Relaxed structures from a DFT study of one H2O molecule in organosilicate glass (SiCOH) with two methyl groups to three Si (modelled as Si27C18O45H54)

They can include metastable forms, forms that only their symmetry keeps from distorting, and reference structures, such as a clean host or a free molecule. Many lattices were held, and may come from another functional. Learned potentials proposed many of the starting structures, and made any amorphous part.

A cell of the film with one added H2O (18 C, 56 H, 46 O and 27 Si atoms), relaxed in r2SCAN+rVV10:
147
Lattice="12.2926 -0.1886 -0.4651 -0.1906 12.2777 -0.1508 -0.4662 -0.141 12.1896" pbc="T T T"
O 11.049 10.439 -0.271
C 3.046 7.034 -0.201
O 5.116 8.943 -0.173
O 10.463 2.561 -0.037
H 8.951 5.218 0.024
Si 2.131 11.343 -0.043
Si 4.992 0.517 0.052
H 3.742 6.298 0.217
H 2.048 6.798 0.18
O 0.797 2.417 0.328
H 10.688 5.268 0.319
Si 3.576 8.721 0.283
H 8.727 12.071 0.298
O 3.533 0.042 0.569
O 5.451 3.646 0.614
C 9.717 5.563 0.727
Si 11.77 2.048 0.792
O 7.95 2.695 0.758
Si 9.588 7.371 0.913
Si 11.808 11.191 0.935
O 7.1 10.229 0.976
O 11.585 0.465 1.118
O 1.114 11.217 1.202
O 5.844 1.144 1.289
Si 6.476 2.655 1.408
O 8.078 7.8 1.379
H 9.564 5.029 1.667
O 3.43 8.974 1.873
O 10.622 7.984 2.039
Si 7.613 9.182 2.101
H 12.088 4.058 2.177
O 11.419 10.515 2.349
C 11.96 2.986 2.363
H 0.715 7.801 2.842
H 7.401 0.085 2.938
O 6.575 3.095 2.947
H 1.844 6.435 2.872
O 8.918 9.798 2.852
H 2.53 0.482 2.993
H 11.082 2.859 3.004
H 3.528 3.404 3.049
Si 10.483 9.336 2.962
O 6.435 8.933 3.155
H 0.545 2.818 3.378
C 1.576 7.376 3.366
Si 3.028 8.504 3.374
H 4.145 5.01 3.484
C 4.012 3.983 3.843
H 8.992 4.506 3.784
C 7.615 0.156 4.008
O 4.287 7.676 3.999
C 2.301 0.373 4.056
H 7.988 11.544 4.148
H 1.234 0.151 4.159
H 8.259 1.028 4.171
Si 5.643 3.255 4.288
O 6.688 6.613 4.348
Si 5.844 8 4.348
O 2.729 9.838 4.253
H 1.258 7.131 4.385
O 4.725 11.559 4.357
H 9.68 5.992 4.463
H 2.508 1.326 4.556
H 3.337 4.011 4.705
C 9.084 5.104 4.697
C 10.98 9.063 4.707
Si 3.141 11.351 4.693
Si 6.088 0.296 5.011
O 5.459 1.801 4.979
H 10.431 8.241 5.176
H -0.242 9.035 5.242
O 6.472 4.187 5.328
Si 7.403 5.521 5.32
H 10.783 9.972 5.287
H 9.637 4.51 5.432
H 5.304 9.75 5.932
C 5.927 8.853 5.963
H 6.944 9.156 6.222
O 2.945 11.472 6.303
O 6.468 -0.055 6.552
H 8.354 2.236 6.622
H 4.44 5.283 6.719
O 7.449 6.12 6.82
H 5.563 8.209 6.769
H 1.112 6.109 7.173
H 11.872 0.458 7.301
H 3.528 3.91 7.382
C 8.797 2.174 7.622
C 4.039 4.845 7.637
H 9.352 1.233 7.687
H 9.512 2.996 7.728
H 3.095 8.706 7.667
H 11.759 11.049 7.685
O 0.601 6.576 7.847
H 1.459 9.383 7.85
Si 3.131 11.143 7.873
Si 6.165 11.814 7.95
H 3.297 5.532 8.062
H 1.131 7.356 8.066
C 11.938 -0.189 8.181
C 2.493 9.442 8.212
O 7.268 10.675 8.279
O 4.695 11.245 8.29
O 6.383 3.379 8.442
H 9.957 5.906 8.392
Si 7.568 6.463 8.402
O 7.569 8.076 8.55
H 11.028 -0.057 8.776
O 2.503 -0.015 8.867
Si 7.458 2.255 8.888
Si 5.352 4.545 8.893
O 6.684 0.828 9.013
C 9.12 5.747 9.082
O 6.227 5.898 9.149
H 9.021 4.673 9.257
H 11.401 7.698 9.267
H 2.51 9.203 9.28
Si 7.672 9.492 9.299
Si 1.14 0.382 9.649
O 9.201 9.739 9.767
H 0.518 4.992 9.866
O 1.204 1.958 10.029
H 11.361 3.961 9.974
H 9.378 6.205 10.04
C 11.702 8.444 10.01
H -0.039 9.429 9.967
O 4.621 4.104 10.273
O 8.052 2.638 10.363
O 6.692 9.501 10.575
C 0.077 4.471 10.722
H 2.57 6.756 10.902
Si 10.225 9.117 10.867
O 0.871 11.793 10.877
H 9.181 -0.235 11.032
O 4.356 1.575 11.15
H 7.43 -0.131 11.201
H 0.1 8.152 11.174
Si 1.055 3.015 11.262
Si 4.117 3.168 11.466
H -0.032 5.197 11.535
O 5.088 11.376 11.462
C 8.375 0.145 11.666
O 9.449 7.935 11.672
O 2.226 9.741 11.737
Si 8.476 1.963 11.789
O 2.553 3.441 11.752
Si 5.767 9.942 11.802

A cell of the film with one added H2O (18 C, 56 H, 46 O and 27 Si atoms), relaxed in r2SCAN+rVV10:
147
Lattice="12.2926 -0.1886 -0.4651 -0.1906 12.2777 -0.1508 -0.4662 -0.141 12.1896" pbc="T T T"
O 10.032 8.07 -0.484
Si 8.919 2.186 -0.351
O 11.081 10.479 -0.371
Si 6.323 10.099 -0.321
O 5.213 8.959 -0.072
O 10.428 2.705 -0.033
H 2.168 6.763 0.016
Si 2.211 11.346 -0.026
Si 5.044 0.533 0.136
O 0.749 2.737 0.124
H 3.873 6.306 0.06
H 10.916 5.392 0.344
Si 3.648 8.71 0.273
H 8.956 -0.118 0.543
Si 11.814 2.187 0.647
H 9.198 5.129 0.634
O 3.59 0.042 0.654
O 5.416 3.675 0.654
O 11.73 0.577 0.785
O 7.938 2.793 0.811
Si 11.839 11.29 0.796
C 10.081 5.661 0.998
Si 9.8 7.465 1.006
O 7.25 10.222 1.003
O 1.139 11.184 1.169
O 5.874 1.198 1.368
Si 6.465 2.726 1.468
O 8.273 7.822 1.482
O 3.401 8.871 1.858
H 10.296 5.288 2.001
O 10.816 8.227 2.05
Si 7.737 9.199 2.164
C 12.1 2.941 2.301
O 11.333 10.823 2.253
H 0.014 4.201 2.695
H 7.478 0.171 2.971
H 2.573 0.456 2.998
H 11.23 2.804 2.952
O 6.556 3.189 3.003
H 1.864 6.379 2.991
H 0.745 7.753 3.037
Si 10.596 9.565 2.975
O 8.983 9.849 2.979
H 3.572 3.429 3.055
H 0.669 2.65 3.245
O 6.51 8.936 3.157
Si 3.092 8.441 3.389
C 1.638 7.324 3.499
H 8.869 4.488 3.594
H 4.068 5.033 3.628
C 3.982 3.978 3.912
C 7.683 0.25 4.042
O 4.385 7.625 3.962
H 1.28 0.057 4.145
C 2.339 0.321 4.056
H 8.294 1.146 4.207
O 2.857 9.807 4.238
H 8.085 11.658 4.184
O 4.798 11.604 4.328
Si 5.636 3.307 4.36
H 9.779 5.778 4.413
O 6.817 6.66 4.411
Si 5.917 8.01 4.353
H 1.399 7.089 4.543
H 2.506 1.272 4.575
C 9.08 4.949 4.564
H 3.264 3.901 4.734
C 11.27 9.389 4.667
Si 3.225 11.328 4.679
Si 6.141 0.337 5.031
O 5.507 1.843 5.041
H 0.073 9.543 5.096
H 9.571 4.197 5.191
H 10.92 8.49 5.185
Si 7.497 5.506 5.322
H 10.985 10.259 5.269
O 6.443 4.267 5.402
H 5.302 9.764 5.912
C 5.939 8.879 5.959
H 6.945 9.202 6.234
O 3.045 11.43 6.288
O 6.502 -0.057 6.566
H 8.539 1.965 6.724
H 4.084 4.758 6.665
O 7.808 6.091 6.819
H 9.804 6.493 6.83
H 5.566 8.234 6.761
H 11.217 5.901 6.906
O 10.739 6.74 6.923
H 11.849 0.334 7.335
H 3.458 3.326 7.513
C 3.831 4.347 7.644
C 8.91 2.141 7.739
H 9.484 3.074 7.731
H 3.207 8.653 7.738
H 1.548 9.26 7.85
Si 3.185 11.094 7.863
H 9.594 1.325 7.992
Si 6.207 11.79 7.96
H 3.023 4.955 8.065
C 2.569 9.399 8.225
H -0.47 11.132 8.219
O 7.309 10.646 8.271
O 4.742 11.222 8.313
O 6.44 3.327 8.356
Si 7.458 6.429 8.389
O 7.442 8.039 8.561
C -0.316 -0.099 8.692
O 5.964 5.875 8.732
O 2.546 -0.041 8.818
Si 5.286 4.391 8.763
H 11.087 -0.179 8.857
Si 7.49 2.228 8.913
O 6.735 0.794 9.035
H 11.501 7.755 9.184
H 8.959 4.661 9.253
H 2.566 9.2 9.302
Si 7.67 9.453 9.294
H 11.624 4.077 9.377
H 9.692 6.268 9.37
H 0.893 5.031 9.484
C 8.756 5.71 9.472
Si 1.204 0.361 9.623
O 9.218 9.624 9.719
O 1.252 1.958 9.918
H 0.049 9.462 9.982
O 4.812 4.057 10.28
C 0.286 4.582 10.277
O 7.976 2.663 10.407
C -0.515 8.646 10.443
H 8.444 5.769 10.518
O 6.73 9.535 10.598
H 2.72 6.841 10.768
Si 10.283 9.096 10.828
O 0.993 11.849 10.896
Si 1.121 3.128 11.039
H 0.066 5.363 11.011
H 9.205 -0.153 11.119
H 0.16 8.142 11.141
O 4.398 1.566 11.207
H 7.454 -0.084 11.301
Si 4.179 3.174 11.453
O 2.608 3.504 11.589
O 5.163 11.395 11.572
O 2.334 9.763 11.735
C 8.397 0.221 11.755
C 2.7 6.906 11.86

A cell of the film with one added H2O (18 C, 56 H, 46 O and 27 Si atoms), relaxed in r2SCAN+rVV10:
147
Lattice="12.0639 -0.3809 0.3076 -0.384 12.4813 -0.1706 0.303 -0.1637 11.7878" pbc="T T T"
Si 1.3 8.953 -0.052
H 5.012 11.01 0.148
H 10.904 2.51 0.246
Si 6.735 0.629 0.302
O 5.459 1.626 0.285
Si 3.963 2.245 0.259
C 11.883 2.986 0.343
H 4.803 7.388 0.296
H 6.758 10.711 0.302
H 0.462 2.687 0.606
Si 7.501 5.068 0.627
O 8.873 8.94 0.567
C 5.938 11.378 0.598
O 11.596 11.842 0.611
O 2.906 1.134 0.804
O 0.219 9.745 0.882
O 1.22 5.59 1.046
O 2.204 8.055 0.957
O 8.382 3.784 1.135
Si 11.774 4.639 1.142
O 8.156 6.454 1.121
O 3.891 3.457 1.34
O 7.812 1.178 1.39
O 6.062 4.94 1.357
O 3.745 6.079 1.545
Si 0.02 11.231 1.491
Si 2.235 6.639 1.718
H 5.845 11.295 1.685
Si 8.578 7.876 1.771
Si 4.596 4.76 1.955
Si 8.321 2.501 2.124
O 1.44 11.744 2.084
Si 2.578 0.701 2.346
H 10.908 7.4 2.317
O 11.053 4.595 2.603
O 7.288 8.52 2.564
O 9.821 2.267 2.722
C 10.012 7.662 2.884
O 1.55 1.786 3.004
O 10.984 10.855 2.972
H 4.843 1.349 3.071
H 4.213 12.08 3.066
O 1.887 6.81 3.283
C 4.119 0.577 3.351
O 7.356 2.809 3.401
H 10.226 8.588 3.418
Si 10.529 3.448 3.612
O 4.642 4.616 3.575
H 9.833 6.869 3.615
O 5.697 6.96 3.963
Si 6.63 8.286 4.019
H 8.926 0.052 4.172
H 8.289 10.81 4.303
H 3.9 0.721 4.412
Si 0.693 1.983 4.378
O 3.023 8.946 4.375
O 5.64 9.517 4.418
O 11.744 2.855 4.471
Si 10.656 11.397 4.475
O 9.368 4.028 4.604
Si 5.462 5.517 4.648
Si 1.892 7.787 4.563
C 8.852 11.691 4.629
O 0.435 8.436 4.733
Si 7.808 3.546 4.792
O 11.889 0.264 4.963
O 6.891 4.864 4.992
O 7.805 8.095 5.099
Si 4.27 9.444 5.311
O 11.164 10.286 5.538
H 2.453 3.192 5.582
H 2.987 11.501 5.562
H 8.577 11.89 5.669
C 1.773 2.365 5.819
O 2.287 6.936 5.899
O 4.618 5.676 6.017
H 4.686 11.797 5.975
H 2.373 1.501 6.122
H 6.568 1.948 6.127
Si 11.539 8.823 6.111
C 3.864 11.08 6.061
C 7.547 2.431 6.228
H 8.305 1.647 6.302
O 10.186 7.937 6.258
Si 8.587 8.053 6.522
O 4.467 8.295 6.471
H 1.164 2.665 6.678
Si 3.713 6.853 6.704
H 8.396 5.69 7.111
H 3.624 10.958 7.122
H 7.535 3.006 7.159
O 8.294 9.48 7.247
H 1.206 10.105 7.259
C 0.369 9.41 7.401
C 8.063 6.632 7.557
H 6.976 6.584 7.683
H 0.779 8.465 7.768
H 0.066 6.385 7.994
H 5.717 11.036 8.038
H 0.258 -0.03 8.492
H 9.043 2.351 8.46
C 3.493 6.505 8.488
H 8.519 6.723 8.547
H 11.791 9.443 8.491
H 10.694 1.722 8.557
H 3.187 5.465 8.644
H 5.579 9.383 8.664
Si 7.899 10.166 8.657
O 8.649 11.621 8.679
C 6.08 10.346 8.804
H 2.731 7.153 8.933
H 11.039 4.799 8.986
H 4.427 6.67 9.037
C 9.779 1.905 9.13
H 0.7 5.129 9.063
C 11.916 5.419 9.201
H 1.264 12.036 9.34
C 0.688 0.078 9.494
H 0.888 1.14 9.671
H 3.782 1.804 9.653
H 2.251 10.107 9.778
H 5.791 10.745 9.777
Si 9.17 0.363 9.922
H 10.009 2.637 9.913
O 8.453 9.24 9.882
H 4.569 3.358 9.98
H 8.61 4.932 10.101
H 6.979 5.613 10.236
H 7.226 3.845 10.294
C 3.827 2.645 10.354
H 2.852 3.141 10.357
O 10.306 7.42 10.385
O 7.715 0.583 10.614
C 7.639 4.816 10.592
H 3.653 9.375 10.582
Si 11.597 6.47 10.679
O 0.808 7.796 10.721
O 10.859 9.977 10.664
H 0.546 3.31 10.818
Si 9.702 8.856 10.831
C 2.7 9.891 10.753
Si 11.223 11.547 10.931
O 10.219 -0.084 11.091
H 2.906 10.841 11.259
O 5.609 7.634 11.36
H 6.209 8.256 11.794
O 11.276 5.529 11.975

A cell of the film with one added H2O (18 C, 56 H, 46 O and 27 Si atoms), relaxed in r2SCAN+rVV10:
147
Lattice="12.0639 -0.3809 0.3076 -0.384 12.4813 -0.1706 0.303 -0.1637 11.7878" pbc="T T T"
Si 1.303 9.076 -0.059
C 0.143 3.518 0.233
Si 3.937 2.171 0.27
H 11.286 2.617 0.253
H 4.852 10.932 0.332
Si 6.637 0.492 0.454
O 5.419 1.562 0.535
O 8.947 8.77 0.464
H 6.582 10.562 0.472
Si 7.477 4.988 0.563
O 11.493 11.841 0.62
C 5.796 11.264 0.775
O 2.822 1.167 0.893
H 0.677 2.883 0.948
O 2.337 8.267 0.899
O 0.185 9.769 0.917
O 8.249 3.615 0.999
O 3.797 3.56 1.102
O 8.25 6.286 1.121
Si 11.826 4.792 1.242
O 6.015 4.958 1.252
O 7.816 1.018 1.449
O 1.115 5.955 1.355
O 3.716 6.153 1.501
Si -0.062 11.257 1.516
Si 8.642 7.75 1.698
Si 4.529 4.799 1.82
Si 2.328 6.915 1.777
H 5.71 11.176 1.863
Si 8.262 2.415 2.088
O 1.336 11.79 2.139
H 10.984 7.413 2.341
Si 2.487 0.741 2.436
O 7.33 8.391 2.445
O 10.886 4.686 2.566
O 9.77 2.292 2.695
C 10.051 7.647 2.857
O 10.89 10.873 2.991
O 1.462 1.831 3.083
H 4.196 12.206 3.075
H 4.676 1.497 3.255
O 7.282 2.771 3.342
O 2.198 7.279 3.344
H 10.189 8.612 3.347
C 4.018 0.642 3.447
O 4.561 4.559 3.434
Si 10.417 3.518 3.571
H 9.884 6.886 3.621
O 5.696 6.86 3.842
Si 6.632 8.178 3.876
H 8.678 -0.071 4.088
O 5.661 9.436 4.21
H 8.194 10.685 4.28
Si 0.541 2.077 4.405
O 11.665 2.994 4.424
H 3.736 0.652 4.502
Si 5.348 5.448 4.54
Si 10.495 11.484 4.451
O 9.233 4.066 4.553
C 8.673 11.623 4.579
Si 1.966 8.163 4.66
O 0.458 8.714 4.729
O 3.023 9.422 4.686
Si 7.707 3.488 4.751
O 11.616 0.418 4.906
O 6.708 4.731 5.011
O 7.771 8.015 5.002
H 2.08 11.076 5.039
Si 4.519 9.567 5.367
H 0.789 11.753 5.531
O 1.753 11.86 5.513
H 4.659 11.99 5.501
O 11.099 10.484 5.597
H 8.366 11.837 5.607
H 2.138 3.358 5.715
C 1.521 2.472 5.908
O 4.436 5.687 5.855
O 2.293 7.247 5.969
H 6.657 1.739 6.091
Si 11.478 8.989 6.117
H 2.17 1.644 6.202
H 8.421 1.651 6.248
C 7.572 2.336 6.174
O 10.133 8.094 6.165
C 4.744 11.171 6.218
Si 8.529 8.031 6.432
O 4.665 8.288 6.393
Si 3.755 6.941 6.642
H 5.753 11.204 6.641
H 0.853 2.709 6.744
H 8.615 5.648 6.9
H 4.011 11.337 7.012
H 7.508 2.917 7.099
O 8.046 9.391 7.198
C 8.184 6.517 7.408
C 0.248 9.495 7.44
H 1.134 10.136 7.351
H 7.113 6.334 7.54
H 0.574 8.514 7.796
H 0.444 6.316 8.018
C 3.629 6.56 8.43
H 8.652 6.604 8.393
H 10.344 1.625 8.521
H 5.417 9.314 8.462
H 11.662 9.547 8.511
H 3.203 5.564 8.584
H 8.71 2.284 8.67
Si 7.774 9.995 8.68
O 8.397 11.508 8.693
H 12.162 -0.343 8.815
H 11.286 4.801 8.913
C 0.109 5.757 8.898
H 4.622 6.573 8.892
H 3 7.284 8.957
C 5.985 9.96 9.137
H 5.533 10.955 9.122
C 9.512 1.786 9.214
H 0.894 5.041 9.161
H 1.531 -0.124 9.536
C 0.493 0.219 9.514
H 0.503 1.302 9.683
H 4.116 1.31 9.711
H 4.648 2.991 9.847
O 8.562 9.073 9.762
H 1.928 10.391 9.822
Si 8.95 0.211 9.977
H 9.852 2.464 10.007
H 2.935 2.582 10.052
H 7.118 3.981 10.146
H 8.639 4.885 10.059
H 7.11 5.758 10.19
O 10.455 7.362 10.244
H 5.89 9.564 10.152
C 3.956 2.247 10.257
H 3.461 9.697 10.354
C 7.648 4.864 10.521
Si 11.748 6.455 10.635
O 10.898 9.934 10.642
O 7.512 0.393 10.715
O 0.902 7.832 10.737
Si 9.792 8.752 10.744
C 2.521 10.135 10.705
Si 11.119 11.525 10.939
O 10.034 -0.257 11.106
H 1.076 3.461 11.13
H 2.752 11.057 11.249
O 11.356 5.54 11.922

A cell of the film with one added H2O (18 C, 56 H, 46 O and 27 Si atoms), relaxed in r2SCAN+rVV10:
147
Lattice="12.0639 -0.3809 0.3076 -0.384 12.4813 -0.1706 0.303 -0.1637 11.7878" pbc="T T T"
Si 6.715 0.717 0.166
H 6.67 10.773 0.174
Si 3.947 2.299 0.26
H 10.815 2.523 0.257
O 10.901 5.702 0.283
C 11.802 2.979 0.357
C 5.875 11.475 0.45
H 0.368 2.661 0.613
Si 7.477 5.141 0.688
O 8.892 9.036 0.679
O 11.588 11.803 0.676
O 2.958 1.113 0.777
O 2.246 7.991 0.828
O 0.25 9.694 0.879
O 1.182 5.564 1.025
O 8.077 6.566 1.134
O 8.4 3.887 1.185
Si 11.726 4.618 1.19
O 7.719 1.3 1.303
O 6.063 4.966 1.446
O 3.984 3.362 1.489
Si 0.074 11.174 1.512
H 5.745 11.392 1.533
O 3.704 5.987 1.568
Si 2.227 6.611 1.657
Si 8.565 7.94 1.846
Si 4.601 4.738 2.04
O 1.523 11.681 2.031
Si 8.274 2.56 2.112
Si 2.645 0.648 2.314
H 10.901 7.414 2.328
O 9.757 2.261 2.705
O 11.073 4.538 2.679
O 7.325 8.588 2.706
C 10.01 7.627 2.922
H 4.945 1.228 3.02
O 1.608 1.709 2.99
O 11.102 10.767 3.049
H 4.23 11.978 3.081
O 1.842 6.889 3.199
C 4.184 0.501 3.322
O 7.299 2.834 3.392
H 10.228 8.505 3.531
H 9.838 6.773 3.584
Si 10.512 3.377 3.657
O 4.64 4.654 3.664
O 5.747 6.979 4.075
H 9.14 0.214 4.17
Si 6.684 8.3 4.154
H 8.36 10.984 4.205
H 3.963 0.697 4.374
Si 0.767 1.902 4.375
O 11.684 2.624 4.431
O 3.115 8.923 4.359
Si 1.932 7.818 4.498
Si 10.747 11.358 4.526
O 9.341 3.936 4.649
O 5.708 9.518 4.623
C 8.969 11.805 4.598
Si 5.489 5.527 4.731
O 0.512 8.527 4.733
Si 7.774 3.495 4.814
O 12.124 0.109 5.062
O 6.901 4.838 5.072
O 7.873 8.066 5.213
Si 4.271 9.443 5.396
H 2.442 3.326 5.455
O 11.054 10.213 5.627
H 2.873 11.43 5.632
H 8.665 11.978 5.636
H 0.495 5.729 5.684
C 1.84 2.464 5.761
O 2.281 6.88 5.799
O 11.63 5.102 5.871
H 11.136 5.937 5.905
H 4.567 11.837 5.95
H 2.519 1.678 6.106
H 6.481 1.864 6.059
O 4.641 5.688 6.102
C 3.795 11.079 6.106
C 7.46 2.334 6.205
Si 11.575 8.786 6.151
H 8.208 1.54 6.27
O 10.3 7.765 6.265
H 1.217 2.769 6.609
Si 8.708 7.957 6.596
O 4.359 8.295 6.576
Si 3.646 6.824 6.718
H 7.43 2.871 7.159
H 8.52 5.598 7.201
H 3.616 10.993 7.182
H 1.19 10.095 7.343
O 8.55 9.382 7.359
C 0.384 9.36 7.451
C 8.165 6.542 7.625
H 7.075 6.483 7.711
H 5.967 11.052 7.737
H 0.829 8.419 7.788
H 9.205 2.284 8.32
H 11.957 5.972 8.372
H 5.665 9.459 8.446
H 2.904 5.392 8.544
C 3.287 6.414 8.465
H 11.78 9.334 8.549
H 0.335 -0.056 8.555
H 10.858 1.716 8.58
H 8.588 6.649 8.628
C 6.197 10.405 8.589
Si 8.014 10.167 8.667
O 8.78 11.61 8.682
H 2.552 7.089 8.913
H 10.839 4.804 9.045
C 9.897 1.897 9.07
H 0.495 5.066 9.113
H 4.205 6.469 9.061
C 11.735 5.39 9.271
H 1.325 12.064 9.447
H 5.813 10.892 9.488
C 0.736 0.076 9.567
H 0.9 1.146 9.733
H 3.403 2.171 9.735
H 2.123 10.091 9.713
H 10.047 2.677 9.825
Si 9.261 0.384 9.894
O 8.407 9.302 9.996
H 4.415 3.58 10.082
H 8.546 4.959 10.15
H 6.918 5.632 10.267
H 7.168 3.875 10.388
H 3.576 9.366 10.412
O 7.784 0.64 10.519
C 3.647 2.917 10.496
O 10.216 7.437 10.493
H 2.755 3.518 10.696
C 7.582 4.854 10.655
Si 11.491 6.452 10.749
O 0.74 7.758 10.703
C 2.629 9.861 10.654
O 10.852 9.986 10.691
H 0.466 3.305 10.833
Si 9.67 8.9 10.926
Si 11.242 11.548 10.979
O 10.259 -0.049 11.115
H 2.858 10.802 11.167
Si 1.587 8.741 11.681
O 5.739 1.542 11.819
H 5.251 10.98 11.761

A cell of the film with one added H2O (18 C, 56 H, 46 O and 27 Si atoms), relaxed in r2SCAN+rVV10:
147
Lattice="12.0639 -0.3809 0.3076 -0.384 12.4813 -0.1706 0.303 -0.1637 11.7878" pbc="T T T"
H 4.92 11.075 0.232
Si 6.725 0.625 0.338
O 5.472 1.648 0.299
Si 3.96 2.236 0.295
H 10.917 2.503 0.262
C 11.893 2.991 0.315
H 6.646 10.675 0.338
H 0.5 2.707 0.563
O 8.889 8.961 0.619
O 11.658 11.829 0.634
Si 7.511 5.081 0.667
C 5.88 11.393 0.652
O 2.277 8.037 0.822
O 2.942 1.104 0.874
O 0.267 9.719 0.887
O 1.243 5.607 0.971
O 8.404 3.788 1.121
Si 11.797 4.649 1.104
O 8.156 6.47 1.159
O 7.82 1.179 1.409
O 3.898 3.446 1.381
O 6.073 4.931 1.387
Si 0.066 11.201 1.508
O 3.747 6.061 1.623
Si 2.254 6.658 1.653
H 5.808 11.317 1.741
Si 8.594 7.888 1.813
Si 4.606 4.749 1.991
Si 8.336 2.511 2.12
O 1.477 11.703 2.129
H 10.93 7.388 2.333
Si 2.595 0.672 2.408
O 11.1 4.601 2.577
O 7.324 8.518 2.64
O 9.836 2.283 2.719
C 10.038 7.646 2.908
O 1.538 1.738 3.048
O 11.017 10.81 2.976
H 4.837 1.354 3.154
O 1.794 6.913 3.18
H 4.229 12.084 3.17
C 4.121 0.575 3.439
O 7.369 2.847 3.386
H 10.262 8.561 3.458
Si 10.553 3.474 3.593
O 4.687 4.584 3.612
H 9.86 6.841 3.627
H 8.885 -0.009 4.053
O 5.807 6.892 4.056
Si 6.679 8.26 4.091
H 8.284 10.734 4.095
Si 0.648 1.959 4.396
O 3.04 8.937 4.365
Si 10.608 11.375 4.45
H 3.89 0.731 4.496
O 11.752 2.87 4.469
Si 1.872 7.81 4.507
O 5.656 9.46 4.492
C 8.79 11.616 4.5
O 9.384 4.083 4.562
Si 5.505 5.45 4.703
O 0.444 8.497 4.749
Si 7.867 3.49 4.808
O 11.784 0.273 4.949
O 6.874 4.73 5.151
O 7.863 8.116 5.169
Si 4.263 9.409 5.341
H 8.433 11.77 5.522
O 11.098 10.296 5.558
H 2.973 11.455 5.636
H 2.404 3.106 5.663
O 2.27 6.874 5.788
H 7.018 1.497 5.897
C 1.697 2.296 5.872
H 4.681 11.764 5.988
C 7.797 2.229 6.139
O 4.609 5.626 6.051
Si 11.55 8.86 6.141
C 3.87 11.041 6.105
H 2.266 1.415 6.184
H 8.743 1.689 6.243
O 10.234 7.924 6.342
O 4.406 8.243 6.498
Si 8.639 8.089 6.59
H 1.072 2.604 6.717
Si 3.641 6.803 6.674
H 7.523 2.68 7.096
H 8.266 5.742 7.165
H 3.671 10.921 7.174
O 8.375 9.529 7.298
H 1.214 10.209 7.257
H 5.368 4.466 7.4
C 0.409 9.481 7.409
C 8.044 6.703 7.639
H 6.96 6.777 7.79
H 0.862 8.547 7.757
H 5.823 11.247 8.086
O 5.785 4.053 8.175
H 12.026 6.064 8.262
H 6.536 4.627 8.375
C 3.339 6.428 8.44
H 5.608 9.535 8.491
H 11.832 9.476 8.519
H 8.983 2.416 8.597
H 2.994 5.398 8.571
H 8.536 6.742 8.614
H 10.664 1.857 8.658
Si 7.952 10.236 8.69
O 8.734 11.672 8.723
H 12.277 -0.375 8.827
C 6.131 10.455 8.775
H 10.922 4.871 8.948
H 2.593 7.1 8.878
H 0.589 5.145 8.98
H 4.267 6.53 9.013
C 9.747 1.984 9.245
C 11.822 5.464 9.154
H 1.258 12.079 9.316
C 0.676 0.108 9.508
H 0.873 1.171 9.688
H 2.138 10.176 9.735
H 3.618 1.734 9.751
H 5.809 10.745 9.777
H 4.487 3.258 9.933
O 8.441 9.3 9.937
Si 9.198 0.397 9.992
H 9.956 2.7 10.048
H 8.609 4.961 10.14
H 7.189 3.908 10.336
H 6.992 5.679 10.287
C 3.75 2.602 10.407
O 10.266 7.451 10.408
H 3.596 9.453 10.424
H 2.795 3.134 10.463
C 7.636 4.864 10.632
O 7.723 0.54 10.656
Si 11.561 6.491 10.659
O 0.784 7.813 10.674
C 2.645 9.936 10.674
O 10.861 10.001 10.699
H 0.516 3.306 10.774
Si 9.692 8.893 10.877
Si 11.246 11.566 10.969
O 10.252 -0.047 11.16
H 2.865 10.872 11.199
Si 1.614 8.788 11.679
O 11.273 5.535 11.95
